Relaxed structures from a DFT study of Ge on Al's site next to interstitial O in Al2O3 (R-3c)

They can include metastable forms, forms that only their symmetry keeps from distorting, and reference structures, such as a clean host or a free molecule. Many lattices were held, and may come from another functional. Learned potentials proposed many of the starting structures, and made any amorphous part.

A supercell with the defect (75 Al, 1 Ge and 115 O atoms, charge -1), relaxed in r2SCAN:
191
Lattice="4.7596 10.9917 -4.3321 7.1393 -9.6178 -4.3321 -11.8989 -1.374 -4.3321" pbc="T T T"
Al 0.001 -0.011 -11.07
Al 0.013 -2.777 -10.605
Al -2.393 1.365 -10.586
Al 2.378 1.369 -10.587
O -2.881 -2.992 -9.943
O -0.836 -4.182 -9.76
O -0.719 -1.278 -9.76
O 1.646 2.858 -9.751
O -3.11 5.38 -9.752
O -3.09 -5.433 -9.746
O 1.656 -2.861 -9.744
O 4.011 -1.254 -9.749
O -3.307 0.002 -9.738
O 1.448 -0.001 -9.746
O 6.227 0.005 -9.747
O -0.741 1.251 -9.739
O 4.013 1.265 -9.747
O -3.105 2.86 -9.75
O -0.922 4.111 -9.749
Al -2.382 -1.456 -9.005
Al -4.746 -5.514 -8.914
Al 0.041 -5.531 -8.91
Al 2.375 -1.366 -8.903
Al -4.753 2.725 -8.905
Al -0.002 2.74 -8.903
Al 4.758 2.752 -8.922
Al -2.393 6.861 -8.896
Al 7.125 -1.38 -8.837
Al -2.313 -4.158 -8.505
O -4.16 -1.927 -8.545
Al -4.765 -8.252 -8.414
Al 2.384 -4.11 -8.414
Al -0.031 -0.004 -8.418
Al 4.763 0.006 -8.424
Al 9.511 -0.007 -8.425
Al -2.381 4.116 -8.423
Al 2.375 4.124 -8.429
Al -4.763 8.236 -8.42
Al -4.702 -0.078 -8.31
O -3.842 -9.622 -7.575
O -6.411 -8.359 -7.574
O -1.65 -8.357 -7.585
O -4.031 -6.766 -7.577
O 0.741 -6.759 -7.59
O -6.211 -5.498 -7.582
O -1.445 -5.506 -7.588
O 3.308 -5.478 -7.567
O -3.988 -4.276 -7.57
O 0.729 -4.227 -7.575
O 5.496 -4.221 -7.569
O 7.88 -2.667 -7.619
O -1.714 -2.62 -7.597
O 3.104 -2.627 -7.57
O 0.899 -1.373 -7.58
O 5.658 -1.385 -7.629
O 10.484 -1.396 -7.639
O -6.439 -0.135 -7.599
O -1.704 -0.126 -7.568
O 3.1 -0.107 -7.574
O -3.999 1.52 -7.574
O 0.724 1.483 -7.59
O 5.465 1.538 -7.637
O 10.247 1.477 -7.579
O -6.208 2.742 -7.58
O 8.056 2.749 -7.582
O -1.448 2.755 -7.578
O 3.286 2.763 -7.588
O -4.025 4.02 -7.584
O 0.727 4.017 -7.584
O 5.481 4.034 -7.593
O -6.39 5.595 -7.593
O -1.655 5.594 -7.583
O 3.106 5.615 -7.594
O -3.848 6.86 -7.582
O 0.917 6.873 -7.585
O -6.403 8.128 -7.582
O -4.033 9.725 -7.584
O -6.44 -2.653 -7.54
O 7.883 -0.112 -7.535
O -1.675 8.09 -7.531
Al 9.535 -2.788 -6.85
Ge -4.679 -2.637 -6.911
Al 4.791 -2.709 -6.751
Al -7.141 -6.875 -6.738
Al -2.374 -6.874 -6.746
Al 2.386 -6.865 -6.733
Al -0.031 -2.743 -6.748
O -4.121 -0.862 -6.674
Al -7.126 1.361 -6.747
Al -2.349 1.41 -6.686
Al 2.373 1.383 -6.745
Al 7.089 1.393 -6.734
Al -4.749 5.491 -6.736
Al -0.007 5.507 -6.736
Al 4.754 5.502 -6.747
Al -2.375 9.62 -6.733
Al 2.367 -9.603 -6.314
Al 0.002 -5.489 -6.265
Al 2.374 -1.375 -6.254
Al -9.498 2.724 -6.255
Al -4.734 2.748 -6.26
Al 0.017 2.774 -6.256
Al 4.76 2.759 -6.27
Al 2.37 6.881 -6.258
Al 7.138 6.863 -6.258
Al -4.763 -5.506 -6.246
Al 4.762 -5.479 -6.249
Al -7.192 -1.389 -6.224
Al -2.367 -1.274 -6.166
Al -2.378 6.881 -6.241
Al 7.225 -1.268 -6.021
O 6.171 0.198 -5.638
O 4.022 -9.729 -5.419
O 1.652 -8.111 -5.417
O 6.411 -8.125 -5.4
O -0.923 -6.864 -5.426
O 3.846 -6.851 -5.4
O -3.109 -5.613 -5.415
O 1.65 -5.593 -5.42
O 6.414 -5.604 -5.408
O -5.489 -4.04 -5.405
O -0.741 -4 -5.428
O 4.042 -3.998 -5.408
O -8.104 -2.776 -5.413
O -3.3 -2.757 -5.422
O 1.45 -2.745 -5.415
O 6.247 -2.722 -5.387
O -10.255 -1.486 -5.409
O -0.721 -1.472 -5.403
O 4.019 -1.489 -5.398
O -7.885 0.115 -5.419
O 1.648 0.114 -5.411
O -5.652 1.342 -5.435
O -10.44 1.368 -5.409
O -0.854 1.424 -5.404
O 3.792 1.41 -5.423
O -7.842 2.614 -5.42
O -3.089 2.686 -5.405
O 1.651 2.652 -5.419
O 6.405 2.658 -5.423
O -5.457 4.224 -5.409
O -0.723 4.246 -5.409
O 4.034 4.237 -5.425
O -3.296 5.514 -5.404
O 1.47 5.49 -5.431
O 6.223 5.492 -5.418
O -0.725 6.752 -5.419
O 4.032 6.755 -5.433
O 6.396 8.345 -5.426
O 1.643 8.362 -5.413
O 3.839 9.62 -5.417
O -5.718 -1.565 -5.203
O -2.911 0.242 -5.234
Al -4.682 -0.091 -4.772
Al 4.748 -8.247 -4.571
Al -2.386 -4.132 -4.57
Al 2.377 -4.116 -4.576
Al -9.519 -0.002 -4.563
Al 0.005 0.028 -4.557
Al 4.715 0.048 -4.614
Al 2.388 4.123 -4.583
Al -2.373 4.15 -4.566
Al 4.757 8.241 -4.588
Al 2.374 -6.869 -4.094
Al -4.812 -2.764 -4.085
Al 4.751 -2.763 -4.099
Al 0 -2.74 -4.093
Al -7.11 1.343 -4.085
Al 2.371 1.384 -4.093
Al 0.005 5.499 -4.096
Al 4.788 5.485 -4.107
Al -2.365 1.422 -4.003
O 3.108 -5.382 -3.251
O 0.918 -4.118 -3.256
O -1.657 -2.849 -3.259
O -4.017 -1.262 -3.295
O 3.29 -0.008 -3.251
O 0.934 4.12 -3.251
O 3.136 5.357 -3.273
O 3.105 -2.864 -3.25
O 0.73 -1.261 -3.25
O -6.233 0.013 -3.209
O -1.421 0.023 -3.201
O -4.019 1.294 -3.213
O 0.743 1.274 -3.234
O -1.632 2.891 -3.223
O 3.115 2.854 -3.248
Al -2.387 -1.361 -2.405
Al 2.364 -1.385 -2.406
Al 0.017 2.759 -2.394
Al -0.003 0.004 -1.911
